Relaxed point defects in BeAl2O4 (Fd-3m)

Each is one defect in a periodic cell, named by the atoms that it adds and removes. Nearby atoms may have rearranged, and its site needn't be the most stable one. Unless it was free, the lattice is the bulk crystal's, which may come from another functional.

One O vacancy (Al32Be16O63), relaxed in PBEsol:
111
Lattice="-7.7058 7.7058 0 0 -7.7058 -7.7058 -7.7058 0 7.7058" pbc="T T T"
O -1.962 -5.817 -5.817
O -5.817 -1.962 -5.817
O -7.742 -0.036 -5.767
O -3.887 -3.887 -5.748
Be -0.956 -4.821 -4.821
Be -4.821 -0.956 -4.821
O -3.887 -5.748 -3.887
O -5.748 -3.887 -3.887
Al -3.854 -3.854 -3.854
O -7.731 -1.884 -3.888
Al -1.928 -1.928 -3.856
O -9.59 -0.025 -3.888
Al -7.696 0.01 -3.861
O -1.96 -3.823 -3.823
O -3.823 -1.96 -3.823
Al -9.624 -1.918 -3.845
O -5.807 0.044 -3.839
O -7.662 1.899 -3.839
Be -6.736 -2.886 -2.886
Be -10.592 0.97 -2.886
O -5.817 -5.817 -1.962
O -3.823 -3.823 -1.96
O -1.962 -1.962 -1.962
O -7.668 0.038 -1.965
O -5.808 1.898 -1.974
O -7.731 -3.888 -1.884
Al -1.928 -3.856 -1.928
Al -9.624 -3.845 -1.918
Al -11.551 -1.918 -1.918
O -9.656 -1.95 -1.95
O -5.747 -1.893 -1.893
Al -3.856 -1.928 -1.928
O -11.594 -0.025 -1.884
Al -5.774 0.01 -1.933
O -3.885 -0.035 -1.894
Al -7.696 1.931 -1.933
O -9.599 1.958 -1.893
O -7.74 3.821 -1.894
Be -4.821 -4.821 -0.956
Be -8.664 -0.959 -0.959
Be -0.974 -0.974 -0.974
Be -4.818 2.888 -0.975
O -7.742 -5.767 -0.036
O -9.59 -3.888 -0.025
Al -7.696 -3.861 0.01
O -5.807 -3.839 0.044
O -7.668 -1.965 0.038
O -11.594 -1.884 -0.025
Al -5.774 -1.933 0.01
O -3.885 -1.894 -0.035
O -13.473 -0.036 -0.036
Al -11.566 0.01 0.01
O -9.671 0.038 0.038
O -5.749 -0.034 -0.034
Al -3.858 -0.002 -0.002
O -1.962 0.03 0.03
O -11.545 1.899 0.044
Al -9.639 1.931 0.01
O -3.825 1.892 0.03
Al -1.939 1.927 -0.003
O -7.74 1.957 -0.034
O -9.6 3.821 -0.035
Al -7.708 3.848 -0.002
O -5.814 3.881 0.03
O -7.676 5.744 0.03
Al -5.779 5.767 -0.003
Be -14.575 0.837 0.837
Be -10.592 -2.886 0.97
Be -6.746 0.96 0.96
Be -10.59 4.821 0.968
O -7.662 -3.839 1.899
O -5.808 -1.974 1.898
Al -7.696 -1.933 1.931
O -11.545 0.044 1.899
Al -9.639 0.01 1.931
O -3.825 0.03 1.892
Al -1.939 -0.003 1.927
O -9.68 1.898 1.898
Al -3.856 1.925 1.925
Al -5.781 3.85 1.925
O -7.676 3.881 1.892
Al -7.709 5.767 1.927
O -9.599 -1.893 1.958
O -7.74 -0.034 1.957
Al -11.607 1.951 1.951
O -5.748 1.958 1.958
Al -13.461 3.805 1.951
O -11.551 3.86 1.971
O -9.593 5.819 1.963
Be -4.818 -0.975 2.888
Be -8.68 2.888 2.888
O -7.74 -1.894 3.821
O -9.6 -0.035 3.821
Al -7.708 -0.002 3.848
Al -5.781 1.925 3.85
Al -13.461 1.951 3.805
O -5.814 0.03 3.881
O -7.676 1.892 3.881
O -11.551 1.971 3.86
O -13.441 3.86 3.86
Al -11.547 3.864 3.864
O -9.651 3.898 3.898
O -11.514 5.761 3.898
Be -10.59 0.968 4.821
Be -14.443 4.821 4.821
O -7.676 0.03 5.744
Al -5.779 -0.003 5.767
Al -7.709 1.927 5.767
O -9.593 1.963 5.819
O -11.514 3.898 5.761
O -13.449 5.819 5.819
